Cs2HF (P4/mmm)

Cs2HF was derived from Cs2HCl (P4/mbm; itself a randomly generated crystal) by replacing Cl by F.

How was it computed?
We optimised the atoms and lattice with plane-wave PBE in GPAW, keeping the symmetry. We then ran the hybrid PBE0@PBE (GPAW) and r2SCAN (VASP) on the result. For comparison we relaxed it with the machine-learned potential SevenNet-l3i5+D3(BJ).

Computing times, on virtual CPUs of a shared server
Method | k-points | One run
PBE (GPAW) | 3×3×6 | 64 s on 2 CPUs
r2SCAN (VASP) | 3×3×6 | not given
PBE0@PBE (GPAW) | 2×2×4 | 78 s on 2 CPUs
SevenNet-l3i5+D3(BJ) | n/a | under 1 s on 1 CPU
One run is the wall time to compute the 8-atom cell from scratch, at fixed geometry with those k-points, plus any analysis of its bands, orbitals and charges, which differs between methods.

A machine-learned potential finds that this structure, once disturbed, distorts and gains at least 68 meV per atom.

What does the calculation predict?
Property | Method and value
Band gap (eV) | PBE gives 2.82, PBE0@PBE gives 4.48, r2SCAN gives 3.32
Formation energy (eV/atom) | PBE gives −1.309, SevenNet-l3i5+D3(BJ) gives −1.388
Volume per atom (Å³) | PBE gives 26.63, SevenNet-l3i5+D3(BJ) gives 26.33
Bulk modulus (GPa) | SevenNet-l3i5+D3(BJ) gives 19
Harmonic-mean electron mass (m_e) | PBE gives 0.382
Harmonic-mean hole mass (m_e) | PBE gives 0.61

In PBE the valence edge is mainly H s; the conduction edge is mainly Cs d and Cs s.

What is known of its stability?
At 0 K, PBE finds it unstable, with imaginary vibration at the zone centre (down to 29i cm⁻¹).

Where are the atoms?
data_Cs2HF
_symmetry_space_group_name_H-M 'P4/mmm'
_symmetry_Int_Tables_number 123
_cell_length_a 5.324
_cell_length_b 5.324
_cell_length_c 3.757
_cell_angle_alpha 90
_cell_angle_beta 90
_cell_angle_gamma 90
loop_
_atom_site_label
_atom_site_fract_x
_atom_site_fract_y
_atom_site_fract_z
H1 0.5 0.5 0
F1 0 0 0
Cs1 0 0.5 0.5